Relaxed surfaces of NaGaSb4 (Pnma)

Miller indices refer to the conventional cell with roughly a = 9.9 Å, b = 4.2 Å, c = 17.1 Å. A slab's termination, or an adsorbate's site, needn't be the most stable one. Unless it was free, the lattice is the bulk crystal's, which may come from another functional.

A (001) slab (4 Ga, 4 Na and 16 Sb atoms), relaxed in r2SCAN+rVV10 with the first 12 atoms held:
24
Lattice="4.1779 0 0 0 10.1304 0 0 0 31.4227" pbc="T T F"
Ga 3.133 8.154 12.213
Sb 1.044 6.646 12.873
Na 1.044 3.311 13.346
Sb 3.133 0.371 13.504
Sb 1.044 9.759 15.317
Na 3.133 6.819 15.475
Sb 3.133 3.484 15.948
Ga 1.044 1.977 16.608
Sb 1.044 6.515 18.128
Sb 3.133 4.596 18.56
Sb 3.133 9.662 18.799
Sb 1.044 1.45 19.231
Sb 1.044 1.436 7.334
Ga 3.133 2.579 8.401
Sb 3.133 8.565 9.543
Sb 1.044 0.333 10.028
Sb 1.044 5.582 10.249
Sb 3.133 3.689 10.78
Ga 1.044 7.084 20.745
Sb 3.133 8.614 21.451
Na 3.133 2.127 21.735
Sb 1.044 4.677 21.944
Na 1.044 7.321 23.79
Sb 3.133 4.817 23.905

A (101) slab (8 Ga, 8 Na and 32 Sb atoms), relaxed in r2SCAN+rVV10 with the first 22 atoms held:
48
Lattice="4.1779 0 0 0 19.855 0 0 0 31.0944" pbc="T T F"
Ga 1.044 12.826 11.769
Sb 3.133 9.337 11.973
Sb 3.133 5.042 12.403
Sb 3.133 15.841 13.027
Sb 3.133 13.028 13.403
Na 1.044 2.605 13.496
Sb 1.044 6.392 13.833
Ga 1.044 18.973 14.012
Na 1.044 10.702 14.582
Sb 1.044 16.449 14.897
Sb 3.133 0.455 14.972
Sb 1.044 4.714 16.123
Sb 3.133 8.575 16.197
Na 3.133 14.322 16.513
Ga 3.133 6.05 17.082
Sb 3.133 18.632 17.261
Na 3.133 2.564 17.599
Sb 1.044 11.996 17.692
Sb 1.044 9.182 18.067
Sb 1.044 0.127 18.691
Sb 1.044 15.687 19.121
Ga 3.133 12.197 19.325
Sb 3.133 3.295 7.297
Na 3.133 16.581 8.268
Sb 1.044 19.102 8.255
Na 3.133 9.353 8.357
Sb 3.133 13.207 8.409
Ga 3.133 0.909 8.488
Sb 1.044 6.811 8.952
Sb 1.044 3.964 9.148
Sb 1.044 14.575 9.775
Sb 1.044 10.568 10.422
Ga 3.133 7.013 10.607
Sb 3.133 1.276 11.184
Sb 1.044 19.177 11.247
Sb 3.133 5.846 19.847
Sb 1.044 3.893 19.91
Ga 1.044 18.011 20.488
Sb 3.133 14.456 20.672
Sb 3.133 10.448 21.319
Sb 3.133 1.204 21.946
Sb 3.133 18.213 22.142
Ga 1.044 4.26 22.606
Sb 1.044 11.817 22.686
Na 1.044 15.671 22.737
Sb 3.133 5.922 22.84
Na 1.044 8.443 22.827
Sb 1.044 1.873 23.797

A (001) slab (8 Ga, 8 Na and 32 Sb atoms), relaxed in r2SCAN+rVV10 with the first 24 atoms held:
48
Lattice="8.3559 0 0 0 10.1304 0 0 0 31.8962" pbc="T T F"
Ga 3.133 8.154 12.686
Ga 7.311 8.154 12.686
Sb 1.044 6.646 13.346
Sb 5.222 6.646 13.346
Na 1.044 3.311 13.82
Na 5.222 3.311 13.82
Sb 3.133 0.371 13.977
Sb 7.311 0.371 13.977
Sb 1.044 9.759 15.791
Sb 5.222 9.759 15.791
Na 3.133 6.819 15.948
Na 7.311 6.819 15.948
Sb 3.133 3.484 16.422
Sb 7.311 3.484 16.422
Ga 1.044 1.977 17.082
Ga 5.222 1.977 17.082
Sb 1.044 6.515 18.602
Sb 5.222 6.515 18.602
Sb 3.133 4.596 19.033
Sb 7.311 4.596 19.033
Sb 3.133 9.662 19.273
Sb 7.311 9.662 19.273
Sb 1.044 1.45 19.704
Sb 5.222 1.45 19.704
Sb 1.044 1.476 7.715
Sb 5.222 1.51 7.83
Na 5.222 8.452 7.755
Ga 3.088 2.589 8.887
Ga 7.357 2.589 8.887
Sb 3.107 8.537 10.036
Sb 7.338 8.537 10.036
Sb 1.044 0.402 10.4
Sb 5.222 0.374 10.508
Sb 5.222 5.631 10.7
Sb 1.044 5.656 10.699
Sb 3.122 3.707 11.231
Sb 7.323 3.707 11.231
Ga 1.044 7.122 21.195
Ga 5.222 7.139 21.248
Sb 3.136 8.618 21.92
Sb 7.309 8.618 21.92
Sb 1.044 4.602 22.218
Na 3.161 1.884 22.279
Na 7.284 1.884 22.279
Sb 5.222 4.695 22.346
Sb 3.095 4.504 24.188
Sb 7.35 4.504 24.188
Na 1.044 7.062 24.285

A (103) slab (12 Ga, 12 Na and 48 Sb atoms), relaxed in r2SCAN+rVV10 with the first 30 atoms held:
72
Lattice="4.1779 0 0 0 34.8599 0 0 0 29.5696" pbc="T T F"
Sb 1.044 32.576 11.738
Ga 3.133 34.213 11.901
Na 3.133 15.064 12.235
Na 1.044 10.964 12.372
Ga 1.044 26.675 12.707
Sb 3.133 28.312 12.87
Sb 3.133 4.973 13.315
Sb 3.133 23.47 13.419
Sb 1.044 17.55 13.812
Ga 1.044 20.23 13.837
Sb 1.044 6.857 13.878
Na 3.133 31.452 14.091
Sb 3.133 0.768 14.176
Sb 1.044 13.639 14.419
Sb 1.044 24.931 14.735
Sb 3.133 9.929 14.835
Sb 3.133 21.221 15.151
Sb 1.044 34.092 15.393
Na 1.044 3.408 15.479
Ga 3.133 14.63 15.733
Sb 3.133 28.003 15.691
Sb 3.133 17.31 15.757
Sb 1.044 11.39 16.151
Sb 1.044 29.887 16.255
Sb 1.044 6.548 16.7
Ga 3.133 8.185 16.863
Na 3.133 23.896 17.197
Na 1.044 19.795 17.335
Ga 1.044 0.647 17.669
Sb 3.133 2.284 17.832
Na 1.044 2.228 7.862
Sb 3.133 19.649 7.854
Sb 3.133 14.414 8.247
Ga 1.044 18.099 8.177
Sb 3.133 30.569 8.215
Sb 1.044 8.719 8.746
Sb 3.133 26.874 8.863
Sb 1.044 32.365 8.881
Ga 1.044 11.366 9.116
Sb 1.044 4.87 9.426
Sb 1.044 15.924 9.605
Na 3.133 23.088 9.747
Sb 3.133 1.134 9.937
Sb 3.133 12.464 10.296
Sb 1.044 25.583 10.268
Na 1.044 29.355 10.549
Ga 3.133 5.827 10.74
Sb 3.133 8.535 10.7
Sb 3.133 19.184 10.696
Sb 1.044 2.652 11.212
Sb 1.044 21.096 11.313
Sb 3.133 13.764 18.257
Sb 3.133 32.208 18.357
Ga 1.044 29.033 18.829
Sb 1.044 15.676 18.873
Sb 1.044 26.325 18.87
Na 3.133 5.505 19.021
Sb 3.133 9.277 19.301
Sb 1.044 22.396 19.274
Sb 1.044 33.726 19.633
Na 1.044 11.772 19.823
Sb 3.133 18.935 19.964
Sb 3.133 29.99 20.144
Ga 3.133 23.494 20.454
Sb 3.133 2.495 20.688
Sb 1.044 7.986 20.707
Sb 3.133 26.141 20.824
Sb 1.044 20.446 21.323
Sb 1.044 4.291 21.354
Ga 3.133 16.761 21.393
Sb 1.044 15.211 21.716
Na 3.133 32.632 21.708

A (103) slab (12 Ga, 12 Na and 48 Sb atoms), relaxed in r2SCAN+rVV10 with the first 30 atoms held:
72
Lattice="4.1779 0 0 0 34.8599 0 0 0 29.5696" pbc="T T F"
Sb 1.044 32.576 11.738
Ga 3.133 34.213 11.901
Na 3.133 15.064 12.235
Na 1.044 10.964 12.372
Ga 1.044 26.675 12.707
Sb 3.133 28.312 12.87
Sb 3.133 4.973 13.315
Sb 3.133 23.47 13.419
Sb 1.044 17.55 13.812
Ga 1.044 20.23 13.837
Sb 1.044 6.857 13.878
Na 3.133 31.452 14.091
Sb 3.133 0.768 14.176
Sb 1.044 13.639 14.419
Sb 1.044 24.931 14.735
Sb 3.133 9.929 14.835
Sb 3.133 21.221 15.151
Sb 1.044 34.092 15.393
Na 1.044 3.408 15.479
Ga 3.133 14.63 15.733
Sb 3.133 28.003 15.691
Sb 3.133 17.31 15.757
Sb 1.044 11.39 16.151
Sb 1.044 29.887 16.255
Sb 1.044 6.548 16.7
Ga 3.133 8.185 16.863
Na 3.133 23.896 17.197
Na 1.044 19.795 17.335
Ga 1.044 0.647 17.669
Sb 3.133 2.284 17.832
Na 1.044 2.179 7.846
Sb 3.133 19.671 7.861
Sb 3.133 14.486 8.222
Ga 1.044 18.126 8.177
Sb 3.133 30.71 8.179
Sb 1.044 8.661 8.729
Sb 3.133 26.91 8.907
Sb 1.044 32.496 8.871
Ga 1.044 11.282 9.12
Sb 1.044 4.846 9.407
Sb 1.044 15.949 9.615
Na 3.133 23.124 9.765
Sb 3.133 1.115 9.92
Sb 3.133 12.462 10.209
Sb 1.044 25.572 10.278
Na 1.044 29.404 10.5
Ga 3.133 5.787 10.737
Sb 3.133 8.506 10.692
Sb 3.133 19.186 10.702
Sb 1.044 2.632 11.199
Sb 1.044 21.099 11.32
Sb 3.133 13.761 18.249
Sb 3.133 32.228 18.371
Ga 1.044 29.073 18.832
Sb 1.044 15.674 18.868
Sb 1.044 26.354 18.878
Na 3.133 5.456 19.069
Sb 3.133 9.288 19.292
Sb 1.044 22.398 19.36
Sb 1.044 33.745 19.65
Na 1.044 11.736 19.805
Sb 3.133 18.911 19.954
Sb 3.133 30.014 20.162
Ga 3.133 23.578 20.45
Sb 3.133 2.364 20.698
Sb 1.044 7.949 20.663
Sb 3.133 26.199 20.841
Sb 1.044 20.374 21.347
Sb 1.044 4.15 21.391
Ga 3.133 16.734 21.392
Sb 1.044 15.189 21.708
Na 3.133 32.681 21.723

A (102) slab (8 Ga, 8 Na and 32 Sb atoms), relaxed in r2SCAN+rVV10 with the first 20 atoms held:
48
Lattice="4.1779 0 0 0 26.497 0 0 0 27.2889" pbc="T T F"
Sb 3.133 5.16 11.517
Sb 3.133 0.868 11.576
Sb 3.133 19.591 11.636
Na 1.044 11.222 11.714
Na 3.133 15.275 12.347
Sb 1.044 6.906 12.424
Sb 1.044 21.337 12.543
Sb 1.044 25.629 12.484
Na 1.044 3.218 13.35
Sb 3.133 9.744 13.939
Sb 1.044 13.467 14.225
Sb 1.044 17.422 14.362
Ga 1.044 20.049 14.888
Ga 1.044 0.095 14.984
Sb 1.044 6.073 15.138
Sb 3.133 23.31 15.084
Sb 3.133 1.673 15.451
Sb 1.044 10.933 15.505
Ga 3.133 7.651 15.604
Ga 3.133 14.194 15.701
Sb 3.133 1.992 7.441
Sb 1.044 5.623 7.603
Sb 1.044 9.483 7.607
Sb 3.133 15.586 8.32
Ga 1.044 11.931 8.525
Sb 1.044 24.751 8.697
Sb 3.133 20.617 8.901
Sb 1.044 3.154 9.024
Ga 1.044 19.047 8.983
Ga 3.133 26.339 9.014
Ga 3.133 6.323 9.093
Sb 3.133 9.057 9.543
Sb 3.133 13.068 9.689
Sb 1.044 16.62 10.007
Na 3.133 23.5 10.778
Sb 3.133 16.757 16.222
Sb 3.133 20.754 16.396
Sb 1.044 24.537 16.656
Na 3.133 4.612 17.155
Na 1.044 18.438 17.759
Sb 3.133 8.277 18.21
Sb 3.133 13.343 18.227
Sb 3.133 1.422 18.326
Na 3.133 23.122 18.454
Na 1.044 10.783 18.81
Sb 1.044 15.14 18.905
Sb 1.044 3.063 19.337
Sb 1.044 6.718 19.333
